Relaxed structures from a DFT study of SiH3CH3 adsorbed on Si-terminated C49-TiSi2(021) (axes a < c < b)

They can include metastable forms and reference structures, such as a clean host or a free molecule. Learned potentials proposed many of the starting structures, and made any amorphous part.

A slab (CH6Si61Ti30), relaxed in rev-vdW-DF2 with the first 50 atoms held:
98
Lattice="11.7086 0 0 -1.6479 11.592 0 0 0 27.5" pbc="T T F"
Si 1.822 2.099 6
Si 10.859 4.418 6
Si 8.188 6.736 6
Si 5.517 9.055 6
Si 2.845 11.373 6
Si 8.806 2.053 6.371
Si 6.135 4.371 6.371
Si 3.464 6.689 6.371
Si 0.793 9.008 6.371
Si 9.83 11.326 6.371
Ti 7.108 0.096 7.026
Ti 4.437 2.414 7.026
Ti 1.766 4.732 7.026
Ti -0.906 7.051 7.026
Ti 8.132 9.369 7.026
Ti 11.299 2.226 7.299
Ti 8.627 4.544 7.299
Ti 5.956 6.863 7.299
Ti 3.285 9.181 7.299
Ti 0.614 11.499 7.299
Si 9.6 0.269 7.954
Si 6.929 2.587 7.954
Si 4.258 4.906 7.954
Si 1.586 7.224 7.954
Si -1.085 9.543 7.954
Si 4.876 0.222 8.325
Si 2.205 2.541 8.325
Si -0.466 4.859 8.325
Si 8.571 7.177 8.325
Si 5.9 9.496 8.325
Si 0.732 0.844 9.162
Si 9.77 3.162 9.162
Si 7.098 5.481 9.162
Si 4.427 7.799 9.162
Si 1.756 10.117 9.162
Si 7.717 0.797 9.533
Si 5.045 3.115 9.533
Si 2.374 5.434 9.533
Si -0.297 7.752 9.533
Si 8.74 10.07 9.533
Ti 3.347 1.158 10.188
Ti 0.676 3.477 10.188
Ti 9.713 5.795 10.188
Ti 7.042 8.114 10.188
Ti 4.371 10.432 10.188
Ti 10.209 0.97 10.46
Ti 7.538 3.289 10.46
Ti 4.866 5.607 10.46
Ti 2.195 7.926 10.46
Ti -0.476 10.244 10.46
Si 5.846 1.337 11.133
Si 0.502 5.976 11.134
Si 9.537 8.292 11.134
Si 6.866 10.61 11.134
Si 3.173 3.656 11.154
Si 1.142 1.316 11.51
Si 10.187 3.641 11.506
Si 7.502 5.954 11.512
Si 4.839 8.266 11.513
Si 2.172 10.597 11.506
Si 8.716 1.946 12.321
Si 6.023 4.259 12.332
Si 3.369 6.563 12.333
Si 0.701 8.903 12.322
Si 9.733 11.214 12.322
Si 3.941 1.822 12.819
Si 1.248 4.157 12.826
Si 10.291 6.466 12.806
Si 7.619 8.779 12.809
Si 4.952 11.099 12.812
Ti 11.242 2.173 13.327
Ti 8.593 4.49 13.317
Ti 3.236 9.137 13.322
Ti 0.57 11.435 13.326
Ti 5.905 6.804 13.353
Ti 6.473 2.052 13.616
Ti 1.117 6.697 13.615
Ti 10.156 9.002 13.61
Ti 7.484 11.321 13.61
Ti 3.782 4.358 13.711
Si 2.048 2.355 14.269
Si 4.806 0.127 14.372
Si -0.563 4.779 14.367
Si 8.492 7.085 14.366
Si 5.82 9.405 14.368
Si 8.896 2.146 14.636
Si 6.282 4.485 14.633
Si 3.553 6.844 14.637
Si 0.874 9.108 14.638
Si 9.905 11.411 14.638
H 3.96 4.213 15.645
H 1.676 4.348 16.702
Si 3.126 4.11 16.926
H 3.093 1.626 17.167
C 3.531 2.467 17.722
H 3.71 5.245 17.71
H 4.62 2.32 17.764
H 3.14 2.45 18.75

A slab (CH6Si61Ti30), relaxed in rev-vdW-DF2 with the first 50 atoms held:
98
Lattice="11.7086 0 0 -1.6479 11.592 0 0 0 27.5" pbc="T T F"
Si 1.822 2.099 6
Si 10.859 4.418 6
Si 8.188 6.736 6
Si 5.517 9.055 6
Si 2.845 11.373 6
Si 8.806 2.053 6.371
Si 6.135 4.371 6.371
Si 3.464 6.689 6.371
Si 0.793 9.008 6.371
Si 9.83 11.326 6.371
Ti 7.108 0.096 7.026
Ti 4.437 2.414 7.026
Ti 1.766 4.732 7.026
Ti -0.906 7.051 7.026
Ti 8.132 9.369 7.026
Ti 11.299 2.226 7.299
Ti 8.627 4.544 7.299
Ti 5.956 6.863 7.299
Ti 3.285 9.181 7.299
Ti 0.614 11.499 7.299
Si 9.6 0.269 7.954
Si 6.929 2.587 7.954
Si 4.258 4.906 7.954
Si 1.586 7.224 7.954
Si -1.085 9.543 7.954
Si 4.876 0.222 8.325
Si 2.205 2.541 8.325
Si -0.466 4.859 8.325
Si 8.571 7.177 8.325
Si 5.9 9.496 8.325
Si 0.732 0.844 9.162
Si 9.77 3.162 9.162
Si 7.098 5.481 9.162
Si 4.427 7.799 9.162
Si 1.756 10.117 9.162
Si 7.717 0.797 9.533
Si 5.045 3.115 9.533
Si 2.374 5.434 9.533
Si -0.297 7.752 9.533
Si 8.74 10.07 9.533
Ti 3.347 1.158 10.188
Ti 0.676 3.477 10.188
Ti 9.713 5.795 10.188
Ti 7.042 8.114 10.188
Ti 4.371 10.432 10.188
Ti 10.209 0.97 10.46
Ti 7.538 3.289 10.46
Ti 4.866 5.607 10.46
Ti 2.195 7.926 10.46
Ti -0.476 10.244 10.46
Si 5.844 1.336 11.134
Si 3.174 3.656 11.133
Si 9.539 8.295 11.134
Si 6.866 10.61 11.134
Si 0.501 5.974 11.154
Si 1.147 1.325 11.506
Si 10.179 3.634 11.51
Si 7.515 5.96 11.507
Si 4.832 8.272 11.512
Si 2.167 10.584 11.511
Si 8.709 1.941 12.322
Si 6.045 4.266 12.322
Si 3.352 6.577 12.332
Si 0.698 8.881 12.332
Si 9.738 11.222 12.32
Si 3.93 1.825 12.807
Si 1.268 4.139 12.825
Si 10.287 6.476 12.821
Si 7.62 8.783 12.812
Si 4.948 11.097 12.809
Ti 11.254 2.162 13.327
Ti 8.57 4.492 13.327
Ti 5.92 6.809 13.322
Ti 0.565 11.459 13.316
Ti 3.234 9.123 13.353
Ti 6.46 2.049 13.61
Ti 3.801 4.367 13.614
Ti 10.157 9.016 13.617
Ti 7.484 11.322 13.61
Ti 1.111 6.676 13.709
Si -0.628 4.675 14.273
Si 4.796 0.131 14.366
Si 2.14 2.436 14.368
Si 8.487 7.094 14.374
Si 5.82 9.405 14.368
Si 8.88 2.138 14.638
Si 6.223 4.466 14.638
Si 3.605 6.798 14.633
Si 0.886 9.172 14.633
Si 9.91 11.428 14.636
H 0.947 6.844 15.632
H 1.367 4.602 16.709
Si 0.826 5.976 16.889
H -0.626 5.963 17.226
H 2.884 6.988 17.868
C 1.817 6.968 18.134
H 1.454 8.005 18.186
H 1.721 6.52 19.135

A slab (CH6Si61Ti30), relaxed in rev-vdW-DF2 with the first 50 atoms held:
98
Lattice="11.7086 0 0 -1.6479 11.592 0 0 0 27.5" pbc="T T F"
Si 1.822 2.099 6
Si 10.859 4.418 6
Si 8.188 6.736 6
Si 5.517 9.055 6
Si 2.845 11.373 6
Si 8.806 2.053 6.371
Si 6.135 4.371 6.371
Si 3.464 6.689 6.371
Si 0.793 9.008 6.371
Si 9.83 11.326 6.371
Ti 7.108 0.096 7.026
Ti 4.437 2.414 7.026
Ti 1.766 4.732 7.026
Ti -0.906 7.051 7.026
Ti 8.132 9.369 7.026
Ti 11.299 2.226 7.299
Ti 8.627 4.544 7.299
Ti 5.956 6.863 7.299
Ti 3.285 9.181 7.299
Ti 0.614 11.499 7.299
Si 9.6 0.269 7.954
Si 6.929 2.587 7.954
Si 4.258 4.906 7.954
Si 1.586 7.224 7.954
Si -1.085 9.543 7.954
Si 4.876 0.222 8.325
Si 2.205 2.541 8.325
Si -0.466 4.859 8.325
Si 8.571 7.177 8.325
Si 5.9 9.496 8.325
Si 0.732 0.844 9.162
Si 9.77 3.162 9.162
Si 7.098 5.481 9.162
Si 4.427 7.799 9.162
Si 1.756 10.117 9.162
Si 7.717 0.797 9.533
Si 5.045 3.115 9.533
Si 2.374 5.434 9.533
Si -0.297 7.752 9.533
Si 8.74 10.07 9.533
Ti 3.347 1.158 10.188
Ti 0.676 3.477 10.188
Ti 9.713 5.795 10.188
Ti 7.042 8.114 10.188
Ti 4.371 10.432 10.188
Ti 10.209 0.97 10.46
Ti 7.538 3.289 10.46
Ti 4.866 5.607 10.46
Ti 2.195 7.926 10.46
Ti -0.476 10.244 10.46
Si 5.845 1.338 11.134
Si 0.501 5.976 11.133
Si 9.537 8.291 11.134
Si 6.867 10.609 11.134
Si 3.173 3.656 11.154
Si 1.142 1.316 11.51
Si 10.186 3.642 11.506
Si 7.503 5.954 11.513
Si 4.839 8.265 11.512
Si 2.171 10.598 11.506
Si 8.716 1.947 12.322
Si 6.024 4.259 12.333
Si 3.369 6.562 12.332
Si 0.7 8.903 12.321
Si 9.733 11.215 12.322
Si 3.939 1.821 12.826
Si 1.25 4.157 12.82
Si 10.291 6.465 12.812
Si 7.619 8.778 12.81
Si 4.954 11.099 12.807
Ti 11.241 2.173 13.326
Ti 8.591 4.49 13.322
Ti 3.236 9.14 13.317
Ti 0.569 11.436 13.327
Ti 5.905 6.804 13.353
Ti 6.473 2.049 13.615
Ti 1.12 6.697 13.616
Ti 10.155 9.003 13.61
Ti 7.483 11.322 13.61
Ti 3.783 4.358 13.711
Si 2.043 2.359 14.271
Si 4.811 0.116 14.367
Si -0.551 4.776 14.371
Si 8.492 7.086 14.368
Si 5.819 9.405 14.366
Si 8.894 2.147 14.638
Si 6.276 4.48 14.636
Si 3.556 6.851 14.633
Si 0.873 9.109 14.636
Si 9.903 11.412 14.638
H 3.62 4.508 15.648
H 4.062 2.272 16.715
Si 3.632 3.678 16.934
H 1.176 3.313 17.174
C 1.951 3.859 17.731
H 4.679 4.413 17.714
H 1.659 4.918 17.776
H 1.986 3.467 18.759
